Ag2ZnSe4 (I41/a)

This crystal was derived from Ag2CdO4 (I41/a; itself a constructed crystal) by replacing O by Se, then replacing Cd by Zn.

How was it computed?
The geometry is from r2SCAN (500 eV cutoff) under symmetry constraints. Values from the hybrid HSE06 and PBEsol follow a separate relaxation.

Computing times, on virtual CPUs of a shared AMD EPYC server
Method | k-points | One run
r2SCAN | 6×6×6 | 81 s on 2 CPUs
PBEsol | 6×6×6 | 1.7 min on 1 CPU
r2SCAN+SOC | 6×6×6 | 68 s on 6 CPUs
HSE06 | 6×6×6 | 65 s on 16 CPUs
HSE12 | 6×6×6 | 90 s on 16 CPUs
One run is the wall time to compute the 14-atom cell from scratch, at fixed geometry with those k-points, plus any analysis of its bands, orbitals and charges, which differs between methods.

A machine-learned potential finds that this structure, once disturbed, distorts and gains at least 64 meV per atom.

Where are the atoms?
{"space_group": "I41/a (No. 88, origin choice 1)", "abc_angstrom": [6.825, 6.825, 13.158], "angles": [90, 90, 90], "sites": [["Se", "16f", 0.3237, 0.3228, 0.2078], ["Ag", "8c", 0, 0.25, 0.125], ["Zn", "4b", 0, 0, 0.5]]}

Zn has 8 Se at 2.57 to 3.22 Å; Ag has 4 Se at 2.51 to 2.56 Å.

What is known of its stability?
At 0 K, r2SCAN finds it unstable, with imaginary vibration at the zone centre (down to 33i cm⁻¹).

What does the calculation predict?
Property | Method and value
Formation energy (eV/atom) | r2SCAN gives −0.080, HSE06 gives −0.020, PBEsol gives −0.040
Volume per atom (Å³) | r2SCAN gives 21.89, HSE06 gives 21.87, PBEsol gives 20.91
Highest TO phonon at Γ (cm⁻¹) | r2SCAN gives 235, HSE06 gives 242, PBEsol gives 238

It has no band gap in r2SCAN. It has none in HSE06 or HSE12 either. The machine-learned potential MACE-MPA-0 has no result, as it relaxes the parent to another structure.